Relaxed point defects in Li3Ga4AsTe6 (R3)

Each is one defect in a periodic cell, named by the atoms that it adds and removes. Nearby atoms may have rearranged, and its site needn't be the most stable one. Unless it was free, the lattice is the bulk crystal's, which may come from another functional.

Li in place of one As atom (As3Ga16Li13Te24, charge -4), loosely relaxed in r2SCAN:
56
Lattice="-5.6811 -9.84 0 5.6811 -9.84 0 0 -6.56 14.2324" pbc="T T T"
Ga 0.006 -19.674 1.753
Te 2.431 -12.745 2.429
Te -0.88 -15.409 2.454
Te -1.52 -11.184 2.468
Te -2.342 -7.019 2.634
Te 0.795 -4.318 2.639
Te 1.59 -8.386 2.651
Ga -1.442 -17.979 3.096
Ga 4.962 -11.969 3.066
Ga -3.464 -9.417 3.11
Li 1.585 -15.032 3.483
Li -2.436 -13.51 3.508
Li 0.911 -10.813 3.504
Ga 0.016 -6.581 3.703
Li 0.01 -19.718 4.735
Te -1.719 -17.739 5.919
Te 4.858 -12.328 5.913
Te -3.14 -9.328 5.961
Te 1.568 -14.957 6.269
Te -2.393 -13.613 6.286
Te 0.784 -10.865 6.274
As -0.002 -6.566 6.266
Li 0.734 -17.413 7.029
Li -4.084 -11.635 7.024
Li 3.352 -10.346 7.003
Ga -0.773 -8.853 7.037
Ga -3.301 -15.98 7.111
Ga 4.09 -14.582 7.051
Ga -0.018 -13.149 7.345
Te 0.698 -17.383 9.746
Te 4.029 -14.545 9.717
Te -4.074 -11.595 9.745
Te 3.333 -10.355 9.732
Te -0.754 -8.929 9.691
Te -3.291 -15.892 9.785
As -0.014 -13.129 9.828
Ga -0.822 -15.401 10.614
Ga 2.388 -12.664 10.592
Ga -1.578 -11.277 10.572
Li 3.176 -16.932 10.748
Li -4.892 -13.93 10.809
Li 1.721 -8.474 10.844
Ga -0.007 -19.67 10.886
Te -0.729 -15.488 13.214
Te 2.422 -12.561 13.193
Te -1.672 -11.267 13.177
As -0.014 -19.651 13.327
Te 3.492 -16.971 13.392
Te 0.606 -24.021 13.458
Te -4.124 -17.947 13.504
Ga 2.362 -19.146 14.03
Ga -0.716 -21.939 14.051
Ga -1.637 -17.877 14.065
Li 1.797 -15.045 14.145
Li -2.547 -13.65 14.12
Li 0.804 -10.596 14.126

Li in place of one As atom (As3Ga16Li13Te24, charge +1, atomic moments summing to 0.6 μB), loosely relaxed in r2SCAN:
56
Lattice="-5.6811 -9.84 0 5.6811 -9.84 0 0 -6.56 14.2324" pbc="T T T"
Li -2.314 -7.038 0.001
Li 0.75 -4.282 0.106
Li 1.617 -8.325 0.158
Te -0.888 -15.656 2.498
Te 2.349 -12.732 2.544
Te -1.728 -11.383 2.457
Te -2.358 -6.869 2.693
Te 1.416 -8.394 2.829
Te 0.707 -4.22 2.765
Ga -1.643 -18.213 3.306
Ga 4.806 -11.944 3.335
Ga -2.504 -9.237 3.548
Li -2.441 -13.793 3.605
Li 0.708 -10.871 3.592
Li 1.434 -15.02 3.653
Ga 0.029 -6.449 3.876
Li -0.029 -19.688 4.936
Te -1.732 -17.759 6.088
Te 4.846 -12.259 6.091
Te -3.144 -9.318 6.053
Te 1.595 -14.878 6.339
Te -2.322 -13.601 6.284
Te 0.76 -10.834 6.31
As -0.01 -6.498 6.368
Li 0.741 -17.281 7.085
Ga -3.278 -15.892 7.088
Ga 4.073 -14.548 7.123
Li -4.02 -11.715 7.06
Li 3.276 -10.314 7.137
Ga -0.659 -8.795 7.12
Ga 0.005 -13.101 7.433
Te -3.25 -15.868 9.717
Te 4.02 -14.512 9.748
Te -0.808 -8.905 9.725
Te 0.742 -17.403 9.799
Te -4.068 -11.59 9.766
Te 3.331 -10.351 9.821
As -0.008 -13.108 9.897
Ga -0.791 -15.409 10.546
Li -4.868 -13.953 10.621
Ga 2.385 -12.645 10.609
Ga -1.595 -11.275 10.566
Li 1.704 -8.434 10.611
Li 3.187 -16.871 10.704
Ga 0.004 -19.684 10.894
Te -0.755 -15.502 13.193
Te 2.43 -12.632 13.23
Te -1.652 -11.2 13.206
Te 0.845 -23.874 13.34
Te -4.051 -18.336 13.338
As -0.008 -19.717 13.369
Te 3.199 -16.87 13.448
Ga 0.012 -6.567 13.725
Ga -1.524 -17.832 14.021
Ga -0.853 -21.975 14.158
Ga 2.352 -19.282 14.182

Li in place of one As atom (As3Ga16Li13Te24, charge +3, atomic moments summing to 0.5 μB), loosely relaxed in r2SCAN:
56
Lattice="-5.6811 -9.84 0 5.6811 -9.84 0 0 -6.56 14.2324" pbc="T T T"
Li 0.698 -4.319 0.035
Li 1.697 -8.329 0.121
Li -2.394 -7.112 0.088
Te -0.629 -15.826 2.393
Te 2.601 -12.42 2.369
Te -1.682 -11.361 2.438
Te 0.907 -4.528 2.729
Te 1.406 -8.504 2.804
Te -2.549 -6.846 2.796
Li 1.389 -14.454 3.635
Li -2.175 -13.818 3.592
Ga -2.473 -9.268 3.612
Ga 4.704 -12.975 3.652
Li 0.735 -10.948 3.674
Ga -2.597 -16.695 3.948
Ga -0.102 -6.695 3.897
Li 0.786 -17.15 4.529
Te 4.838 -12.413 6.127
Te -3.218 -9.371 6.067
Te -1.664 -17.858 6.156
Te 1.572 -14.98 6.29
Te -2.342 -13.761 6.277
Te 0.658 -10.965 6.317
As 0.013 -6.667 6.376
Li -4.003 -11.801 6.938
Li 3.184 -10.448 6.944
Ga 4.075 -14.751 7.121
Ga -0.749 -8.918 7.129
Ga -3.267 -16.027 7.207
Li 0.748 -17.342 7.292
Ga -0.06 -13.226 7.453
Te -4.04 -11.535 9.64
Te 3.991 -14.638 9.717
Te 3.386 -10.485 9.651
Te -0.743 -8.973 9.726
Te -3.321 -15.901 9.807
Te 0.642 -17.408 9.889
As -0.025 -13.185 9.894
Li 3.153 -17.018 10.548
Li -4.921 -13.873 10.459
Ga 2.383 -12.722 10.524
Ga -1.584 -11.326 10.497
Ga -0.867 -15.414 10.63
Li 1.795 -8.573 10.562
Ga -0.026 -19.748 10.856
Te -1.684 -11.322 13.142
Te 0.886 -23.9 13.164
Te 3.194 -16.851 13.233
Te 2.448 -12.621 13.166
As 0.007 -19.736 13.343
Te -4.027 -18.405 13.294
Te -0.745 -15.491 13.267
Ga 0.028 -6.607 13.451
Ga 2.432 -19.274 13.932
Ga -0.803 -22.026 13.985
Ga -1.529 -17.836 13.985

Li in place of one As atom (As3Ga16Li13Te24, charge -1, atomic moments summing to 0.6 μB), loosely relaxed in r2SCAN:
56
Lattice="-5.6811 -9.84 0 5.6811 -9.84 0 0 -6.56 14.2324" pbc="T T T"
Ga 0.078 -19.518 1.772
Te -1.431 -11.178 2.441
Te -0.943 -15.312 2.524
Te 2.386 -12.794 2.47
Te 1.519 -8.33 2.574
Te -2.325 -6.97 2.566
Te 0.836 -4.305 2.565
Ga -3.267 -9.402 3.023
Ga -1.615 -17.822 3.059
Ga 4.864 -12.154 3.059
Li 1.54 -15.12 3.567
Li -2.491 -13.382 3.587
Li 0.964 -10.764 3.558
Ga -0.005 -6.527 3.708
Li -0.028 -19.678 4.591
Te -3.194 -9.341 5.833
Te -1.682 -17.745 5.867
Te 4.873 -12.26 5.864
As -0.009 -6.556 6.223
Te 1.596 -14.932 6.276
Te -2.368 -13.595 6.286
Te 0.765 -10.83 6.271
Li 0.776 -17.405 7.036
Ga -3.309 -15.933 7.002
Ga 4.097 -14.574 6.999
Li 3.333 -10.311 7.037
Ga -0.801 -8.838 6.985
Li -4.079 -11.625 7.065
Ga 0.01 -13.12 7.363
Te -3.214 -15.975 9.639
Te 4.067 -14.474 9.646
Te -0.859 -8.934 9.635
Te 0.85 -17.443 9.765
As 0.004 -13.138 9.824
Te -4.127 -11.767 9.803
Te 3.296 -10.281 9.769
Ga -0.751 -15.474 10.506
Ga 2.405 -12.62 10.538
Ga -1.627 -11.312 10.517
Ga 0.015 -19.723 10.846
Li 3.284 -16.841 10.926
Li 1.607 -8.438 10.913
Li -4.858 -14.161 10.991
Te -0.765 -15.557 13.116
Te -1.687 -11.257 13.139
Te 2.451 -12.6 13.153
As -0.01 -19.695 13.308
Te -4.176 -17.962 13.701
Te 3.549 -16.951 13.691
Te 0.599 -24.105 13.797
Ga -1.621 -17.915 14.036
Ga -0.777 -21.929 14.13
Ga 2.354 -19.195 14.059
Li 1.71 -15.034 14.079
Li -2.462 -13.665 14.073
Li 0.79 -10.674 14.06

Li in place of one As atom (As3Ga16Li13Te24, charge -3, atomic moments summing to 0.6 μB), loosely relaxed in r2SCAN:
56
Lattice="-5.6811 -9.84 0 5.6811 -9.84 0 0 -6.56 14.2324" pbc="T T T"
Ga 0.034 -19.713 1.929
Te 2.391 -12.8 2.445
Te -0.915 -15.363 2.466
Te -1.466 -11.186 2.466
Te 1.585 -8.388 2.624
Te -2.329 -7.019 2.611
Te 0.8 -4.337 2.616
Ga -1.486 -17.907 3.049
Ga 4.904 -12.073 3.043
Ga -3.355 -9.415 3.075
Li 1.562 -15.087 3.503
Li -2.463 -13.462 3.525
Li 0.956 -10.809 3.528
Ga 0.025 -6.587 3.692
Li -0.005 -19.712 4.691
Te -1.699 -17.746 5.9
Te 4.863 -12.305 5.888
Te -3.17 -9.33 5.913
As -0.004 -6.571 6.24
Te 1.584 -14.946 6.259
Te -2.381 -13.613 6.273
Te 0.777 -10.849 6.272
Li 0.751 -17.399 7.034
Ga 4.097 -14.579 7.018
Li -4.08 -11.641 7.029
Li 3.345 -10.333 7.017
Ga -0.789 -8.847 7.018
Ga -3.301 -15.967 7.052
Ga -0.005 -13.139 7.353
Te -3.262 -15.923 9.707
Te 4.046 -14.508 9.674
Te 3.31 -10.301 9.744
Te -0.802 -8.923 9.671
Te 0.777 -17.403 9.752
As -0.009 -13.125 9.827
Te -4.109 -11.651 9.752
Ga -0.792 -15.43 10.567
Ga 2.399 -12.632 10.57
Ga -1.611 -11.285 10.556
Li 3.232 -16.877 10.846
Ga -0.003 -19.678 10.885
Li -4.874 -14.008 10.877
Li 1.661 -8.441 10.896
Te -0.769 -15.495 13.175
Te 2.431 -12.575 13.176
Te -1.671 -11.241 13.166
As -0.019 -19.653 13.337
Te 0.607 -24.046 13.54
Te 3.525 -16.938 13.52
Te -4.164 -17.94 13.595
Ga 2.352 -19.135 14.039
Ga -0.719 -21.939 14.055
Ga -1.645 -17.887 14.054
Li 1.748 -15.037 14.116
Li -2.534 -13.626 14.096
Li 0.807 -10.623 14.106

Li in place of one Ga atom (As4Ga15Li13Te24, charge -1, atomic moments summing to 0.6 μB), relaxed in r2SCAN:
56
Lattice="-5.6811 -9.84 0 5.6811 -9.84 0 0 -6.56 14.2324" pbc="T T T"
Li 1.603 -8.447 0.029
Li 0.771 -4.233 0.041
Li -2.446 -7.108 0.078
Ga 5.602 -9.903 0.329
Te -0.872 -15.542 2.516
Te 2.443 -12.812 2.533
Te -1.588 -11.09 2.452
Te 1.494 -8.377 2.748
As -0.079 -19.699 2.767
Te -2.295 -6.92 2.763
Te 0.853 -4.208 2.751
Ga -1.685 -17.923 3.393
Ga 4.843 -12.126 3.409
Li -2.305 -13.478 3.549
Li -3.364 -9.394 3.48
Li 0.806 -10.872 3.577
Li 1.515 -15.094 3.671
Ga 0.011 -6.472 3.844
Te -1.661 -17.729 6.055
Te 4.883 -12.208 6.07
Te -3.167 -9.18 6.115
Te 1.584 -14.911 6.35
Te -2.34 -13.527 6.269
Te 0.78 -10.807 6.302
As 0.018 -6.527 6.334
Ga -3.276 -15.87 6.998
Ga 4.107 -14.534 7.021
Li -4.013 -11.542 7.078
Li 3.29 -10.286 7.103
Ga -0.817 -8.829 7.068
Li 0.772 -17.344 7.178
Ga 0.014 -13.075 7.398
Te -3.209 -15.889 9.639
Te 4.045 -14.499 9.672
Te -0.724 -8.939 9.717
Te -4.065 -11.651 9.807
Te 3.345 -10.33 9.819
Te 0.77 -17.412 9.856
As 0.002 -13.117 9.877
Ga -0.782 -15.416 10.58
Ga 2.397 -12.651 10.581
Ga -1.576 -11.274 10.583
Li 3.28 -16.903 10.675
Li -4.872 -14.046 10.718
Li 1.72 -8.395 10.72
Ga 0.026 -19.716 10.926
Te -0.84 -15.531 13.199
Te 2.43 -12.659 13.214
Te -1.679 -11.288 13.225
Te 0.731 -24.032 13.423
As -0.026 -19.739 13.393
Te -4.123 -18.225 13.412
Te 3.266 -16.941 13.387
Ga -0.802 -22.023 14.12
Ga 2.353 -19.273 14.127
Ga -1.6 -17.896 14.135

Ga in place of one Te atom (As4Ga17Li12Te23, charge +1), relaxed in r2SCAN:
56
Lattice="-5.6811 -9.84 0 5.6811 -9.84 0 0 -6.56 14.2324" pbc="T T T"
Li 0.926 -4.105 0.055
Ga -0.02 -19.553 0.432
Ga -2.157 -10.817 2.081
Te -0.869 -15.424 2.541
Te 2.387 -12.829 2.479
Te -2.286 -7.465 2.629
Te 1.524 -8.373 2.673
Te 0.643 -4.286 2.751
As -0.209 -19.641 2.888
Li 0.717 -10.881 3.333
Li 1.697 -15.291 3.438
Ga -1.734 -17.757 3.509
Ga 4.727 -12.149 3.506
Li -2.575 -13.719 3.712
Ga -3.548 -9.578 3.722
Ga -0.053 -6.617 3.846
Te -1.771 -17.773 6.13
Te 4.777 -12.196 6.13
Te 0.609 -10.849 6.068
Te 1.556 -14.914 6.179
Te -3.343 -9.332 6.284
As -0.078 -6.563 6.322
Te -2.439 -13.606 6.355
Ga 4.017 -14.555 7.006
Ga -0.826 -8.862 7.021
Li 0.665 -17.239 7.108
Ga -3.374 -15.938 7.1
Li 3.071 -10.327 7.103
Li -4.136 -11.72 7.198
Ga -0.011 -13.111 7.301
Te 4.036 -14.483 9.639
Te -3.189 -15.952 9.738
Te -0.662 -8.97 9.654
Te -2.36 -20.081 9.833
Te 0.88 -17.409 9.781
As 0.055 -13.106 9.776
Te -4.047 -11.712 9.879
Ga -0.69 -15.417 10.458
Ga 2.437 -12.598 10.531
Ga -1.534 -11.291 10.516
Li 3.378 -16.904 10.678
Li -4.881 -14.103 10.745
Ga 0.065 -19.682 10.832
Li 1.744 -8.398 11.073
Te -0.613 -15.392 13.091
Te 2.509 -12.531 13.176
Te -1.443 -11.223 13.159
As 0.182 -19.713 13.322
Te 3.434 -16.899 13.409
Te 0.8 -23.92 13.467
Te -3.791 -18.001 14.006
Ga -0.763 -21.922 14.122
Ga 2.557 -19.279 14.082
Ga -0.952 -17.717 14.192
Li 1.807 -14.892 14.188
Li -2.329 -13.582 14.163

Ga in place of one Te atom (As4Ga17Li12Te23, charge +3), loosely relaxed in r2SCAN:
56
Lattice="-5.6811 -9.84 0 5.6811 -9.84 0 0 -6.56 14.2324" pbc="T T T"
Li 0.871 -4.298 0.082
Ga 0.127 -19.591 0.321
Te -0.675 -15.524 2.448
Te 2.45 -12.817 2.464
Te 1.601 -8.324 2.631
Te -2.194 -7.515 2.648
As -0.083 -19.7 2.803
Te 0.708 -4.326 2.773
Ga -1.623 -17.786 3.401
Li 1.859 -15.277 3.389
Li 1.075 -10.782 3.422
Ga 4.806 -12.178 3.462
Li -2.482 -14.091 3.67
Ga -3.592 -9.312 3.823
Ga 0.008 -6.63 3.869
Ga -2.112 -11.319 4.662
Te -1.765 -17.72 6.045
Te 1.537 -14.828 6.136
Te 4.745 -12.127 6.078
Te 0.328 -10.762 6.053
Te -2.429 -13.546 6.34
As -0.144 -6.486 6.318
Te -3.465 -9.181 6.437
Ga 3.986 -14.454 7.011
Li 3.028 -10.253 7.021
Ga -3.452 -16.006 7.05
Li 0.522 -17.026 7.23
Li -4.222 -11.681 7.236
Ga -0.939 -8.672 7.168
Ga 0.003 -13.122 7.371
Te -3.174 -15.892 9.641
Te 4.024 -14.474 9.614
Te -0.694 -8.927 9.734
Te -2.336 -20.082 9.759
Te 0.898 -17.371 9.837
As 0.061 -13.071 9.822
Te -4.033 -11.701 9.87
Ga -0.686 -15.385 10.46
Ga 2.468 -12.574 10.521
Li -4.896 -14.097 10.648
Ga -1.55 -11.28 10.556
Li 3.379 -16.84 10.746
Ga 0.072 -19.683 10.798
Li 1.743 -8.382 10.897
Te -0.716 -15.439 13.113
Te 2.502 -12.606 13.145
Te -1.53 -11.232 13.184
Te 0.84 -23.961 13.338
As 0.149 -19.739 13.304
Te 3.477 -16.872 13.444
Ga -1.389 -17.871 13.558
Te -3.908 -18.239 13.73
Ga -0.759 -22.001 14.032
Ga 2.542 -19.214 14.069
Li 1.752 -14.961 14.146
Li -2.398 -13.574 14.191

Ga in place of one Te atom (As4Ga17Li12Te23, charge -1), loosely relaxed in r2SCAN:
56
Lattice="-5.6811 -9.84 0 5.6811 -9.84 0 0 -6.56 14.2324" pbc="T T T"
Li 1.588 -8.371 -0.001
Li 0.808 -4.157 0.023
Ga -1.568 -11.084 0.131
Ga -0.009 -19.703 0.338
Te -0.872 -15.347 2.538
Te 2.436 -12.99 2.516
Ga -1.122 -10.485 2.539
Te -2.167 -7.668 2.617
Te 1.609 -8.573 2.726
As -0.084 -19.722 2.812
Te 0.818 -4.33 2.75
Ga -1.615 -17.793 3.386
Li 1.72 -15.504 3.428
Ga 4.805 -12.215 3.392
Li -2.371 -13.178 3.525
Ga -3.334 -10.085 3.653
Li 1.079 -11.008 3.757
Ga 0.023 -6.695 3.767
Te -1.697 -17.709 6.051
Te 4.855 -12.216 6.058
Te 1.569 -14.845 6.183
Te -2.388 -13.516 6.249
Te -3.33 -9.264 6.223
As -0.052 -6.559 6.271
Te 0.749 -10.759 6.378
Ga -3.337 -15.872 6.969
Ga 4.058 -14.542 6.977
Li 0.71 -17.193 7.113
Li 3.3 -10.272 7.111
Ga -0.883 -8.816 7.073
Li -4.082 -11.635 7.209
Ga -0.02 -13.068 7.35
Te -3.238 -15.879 9.599
Te 4.001 -14.496 9.629
Te -0.814 -8.901 9.717
Te -2.345 -20.133 9.821
Te 0.775 -17.396 9.793
As 0 -13.096 9.815
Te 1.572 -21.512 9.905
Ga -0.779 -15.394 10.488
Ga 2.389 -12.616 10.559
Ga -1.597 -11.274 10.568
Li 1.666 -8.375 10.73
Li 3.227 -16.853 10.767
Li -4.921 -14.089 10.757
Ga 0.008 -19.654 10.959
Te -0.806 -15.429 13.067
Te 2.451 -12.599 13.198
Te -1.632 -11.205 13.205
As -0.051 -19.591 13.423
Te 0.723 -23.947 13.472
Te -4.057 -18.14 13.451
Te 3.285 -16.883 13.482
Ga -0.79 -21.889 14.118
Ga 2.344 -19.242 14.113
Li -2.407 -13.596 14.189

Ga in place of one Te atom (As4Ga17Li12Te23, charge -3), relaxed in r2SCAN:
56
Lattice="-5.6811 -9.84 0 5.6811 -9.84 0 0 -6.56 14.2324" pbc="T T T"
Li -2.39 -7.05 0.114
Li 0.894 -4.187 0.068
Ga -1.49 -11.13 0.239
Ga -5.551 -9.902 0.345
Li 1.677 -8.413 0.255
Te -0.866 -15.532 2.434
Te 2.675 -12.583 2.487
Ga -1.321 -11.012 2.705
As 0.158 -19.744 2.809
Te 0.59 -8.97 2.759
Ga 3.62 -8.37 2.778
Te -2.74 -6.803 2.823
Te 0.98 -4.535 2.797
Ga -3.062 -9.446 3.32
Ga -0.499 -2.405 3.327
Li 1.369 -14.66 3.585
Li -2.087 -13.441 3.553
Ga -0.324 -6.704 3.759
Li 0.895 -11.346 3.99
Te -1.822 -17.753 5.743
Te 4.894 -12.253 6.017
Te -3.255 -9.268 6.098
Te 1.514 -14.846 6.297
Te -2.36 -13.565 6.273
As -0.076 -6.562 6.281
Te 0.782 -10.76 6.546
Ga -3.294 -15.97 6.909
Li 0.579 -17.325 6.965
Ga 4.059 -14.552 6.973
Li -4.033 -11.625 7.109
Li 3.397 -10.217 7.068
Ga -0.904 -8.79 7.108
Ga -0.041 -13.07 7.461
Te -3.225 -15.903 9.583
Te 4.025 -14.486 9.631
Te 0.737 -17.372 9.731
Te -2.287 -20.167 9.817
Te -4.039 -11.624 9.845
Te -0.804 -8.88 9.769
As 0.003 -13.099 9.911
Ga -0.804 -15.396 10.585
Ga 2.411 -12.633 10.614
Ga -1.554 -11.255 10.636
Li 3.199 -16.832 10.723
Li -4.872 -14.05 10.678
Li 1.721 -8.396 10.72
Ga 0.069 -19.639 10.961
Te -0.726 -15.435 13.17
Te 2.543 -12.637 13.23
Te -1.597 -11.212 13.265
Te 0.814 -23.983 13.375
As 0.043 -19.589 13.41
Te -3.944 -18.192 13.42
Te 3.39 -16.822 13.425
Ga -0.656 -21.894 14.118
Ga 2.423 -19.161 14.095

Ga in place of one Te atom (As4Ga17Li12Te23, charge +2, atomic moments summing to 0.6 μB), relaxed in r2SCAN:
56
Lattice="-5.6811 -9.84 0 5.6811 -9.84 0 0 -6.56 14.2324" pbc="T T T"
Li 0.828 -4.318 0.073
Ga 0.035 -19.603 0.317
Te -0.806 -15.514 2.452
Te 2.419 -12.759 2.487
Te 1.475 -8.331 2.663
Te -2.344 -7.163 2.681
As -0.128 -19.658 2.778
Te 0.729 -4.261 2.766
Ga -1.719 -17.808 3.392
Ga 4.807 -12.13 3.447
Li 1.633 -15.11 3.522
Ga -3.414 -9.408 3.491
Li -2.456 -13.842 3.636
Li 0.989 -10.788 3.552
Ga -0.06 -6.55 3.848
Ga -1.888 -11.203 4.598
Te -1.731 -17.738 6.034
Te 4.806 -12.163 6.077
Te 1.564 -14.885 6.223
Te -2.401 -13.586 6.331
Te 0.638 -10.769 6.259
Te -3.253 -9.274 6.259
As -0.072 -6.501 6.322
Ga 4.037 -14.49 7.009
Li 0.65 -17.231 7.132
Ga -3.375 -15.978 7.054
Li 3.221 -10.262 7.103
Li -4.132 -11.67 7.17
Ga -0.815 -8.729 7.165
Ga 0.007 -13.127 7.38
Te 4.033 -14.465 9.624
Te -3.194 -15.937 9.672
Te -2.359 -20.099 9.816
Te 0.849 -17.403 9.793
As 0.032 -13.094 9.835
Te -4.04 -11.708 9.829
Te -0.713 -8.924 9.763
Ga -0.719 -15.41 10.462
Ga 2.429 -12.605 10.528
Ga -1.565 -11.28 10.562
Li 3.315 -16.844 10.682
Li -4.884 -14.095 10.666
Ga 0.065 -19.712 10.809
Li 1.704 -8.404 10.921
Te -0.737 -15.471 13.123
Te 2.473 -12.639 13.154
Te -1.587 -11.248 13.197
As 0.115 -19.759 13.308
Te 0.816 -23.972 13.36
Te 3.416 -16.894 13.382
Ga -1.447 -17.897 13.543
Te -3.972 -18.248 13.719
Ga -0.79 -22.014 14.049
Ga 2.495 -19.219 14.093
Li 1.725 -14.992 14.191
Li -2.391 -13.614 14.218

Ga in place of one Te atom (As4Ga17Li12Te23, charge -2, atomic moments summing to 0.5 μB), loosely relaxed in r2SCAN:
56
Lattice="-5.6811 -9.84 0 5.6811 -9.84 0 0 -6.56 14.2324" pbc="T T T"
Li 0.87 -4.192 0.049
Li 1.64 -8.405 0.102
Li -2.377 -7.063 0.064
Ga -1.488 -11.165 0.164
Ga -5.604 -9.901 0.326
Te -0.912 -15.452 2.456
Te 2.554 -12.716 2.488
Ga -1.21 -10.86 2.591
As 0.058 -19.734 2.794
Te 1.064 -8.828 2.767
Te -2.564 -6.966 2.773
Te 0.912 -4.43 2.779
Ga 3.813 -8.162 3.128
Ga 5.008 -12.227 3.349
Ga -3.125 -9.562 3.387
Li -2.223 -13.347 3.535
Li 1.461 -14.911 3.585
Ga -0.178 -6.687 3.765
Li 0.891 -11.281 3.956
Te -1.766 -17.741 5.901
Te 4.865 -12.239 6.027
Te -3.275 -9.284 6.116
Te 1.528 -14.856 6.292
Te -2.369 -13.551 6.257
As -0.067 -6.561 6.282
Te 0.766 -10.759 6.515
Ga -3.322 -15.923 6.947
Li 0.652 -17.3 7.027
Ga 4.059 -14.549 6.975
Li -4.06 -11.64 7.123
Li 3.353 -10.255 7.09
Ga -0.905 -8.797 7.102
Ga -0.041 -13.07 7.433
Te -3.231 -15.889 9.601
Te 4.028 -14.49 9.63
Te -2.311 -20.159 9.811
Te 0.75 -17.383 9.753
Te -4.055 -11.645 9.845
Te -0.813 -8.88 9.755
As -0.003 -13.099 9.884
Ga -0.794 -15.395 10.556
Ga 2.403 -12.634 10.576
Ga -1.568 -11.258 10.612
Li 3.202 -16.834 10.731
Li -4.885 -14.056 10.71
Li 1.702 -8.395 10.72
Ga 0.05 -19.658 10.935
Te -0.758 -15.464 13.142
Te 2.512 -12.635 13.202
Te -1.604 -11.222 13.243
Te 0.793 -23.982 13.415
As 0.018 -19.62 13.388
Te -3.973 -18.19 13.437
Te 3.357 -16.859 13.434
Ga -0.706 -21.916 14.094
Ga 2.396 -19.205 14.09

Ga in place of one Li atom (As4Ga17Li11Te24, charge +2), relaxed in r2SCAN:
56
Lattice="-5.6811 -9.84 0 5.6811 -9.84 0 0 -6.56 14.2324" pbc="T T T"
Ga -1.597 -11.327 0.004
Ga 1.67 -8.422 0.002
Li -2.386 -6.947 0.013
Li 0.782 -4.172 0.037
Ga 0.079 -19.636 0.342
Te -0.799 -15.499 2.569
Te 2.444 -12.633 2.582
Te -1.656 -11.231 2.607
Te 1.608 -8.389 2.664
Te -2.372 -7.044 2.698
Te 0.782 -4.276 2.719
As 0.018 -19.703 2.791
Ga -1.525 -17.851 3.45
Ga 4.889 -12.16 3.489
Ga -3.275 -9.355 3.516
Li 1.656 -14.98 3.608
Li -2.423 -13.616 3.605
Li 0.784 -10.8 3.608
Ga -0.054 -6.51 3.804
Te -1.724 -17.818 6.068
Te 4.861 -12.233 6.111
Te -3.236 -9.34 6.129
Te 1.561 -14.954 6.297
Te -2.367 -13.587 6.284
Te 0.78 -10.836 6.307
As 0.001 -6.579 6.287
Ga -3.286 -15.909 7.01
Ga 4.066 -14.588 6.969
Ga -0.794 -8.863 7.013
Li 0.729 -17.352 7.128
Li -4.049 -11.689 7.134
Li 3.263 -10.349 7.198
Ga -0.001 -13.123 7.357
Te 4.049 -14.538 9.624
Te -3.213 -15.924 9.663
Te -0.81 -8.927 9.657
Te -4.103 -11.661 9.849
Te 0.765 -17.441 9.853
As -0.025 -13.113 9.853
Te 3.291 -10.354 9.931
Ga -0.755 -15.419 10.497
Ga 2.379 -12.731 10.486
Ga -1.615 -11.251 10.552
Li 3.248 -16.877 10.654
Li -4.885 -14.068 10.672
Li 1.629 -8.402 10.682
Ga 0 -19.716 10.95
Te 2.443 -12.68 13.22
Te -1.645 -11.124 13.201
Te -0.765 -15.495 13.261
Te 0.801 -23.97 13.389
As -0.04 -19.701 13.44
Te -4.077 -18.152 13.396
Te 3.314 -16.867 13.418
Ga -0.723 -22.011 14.196
Ga 2.322 -19.249 14.213
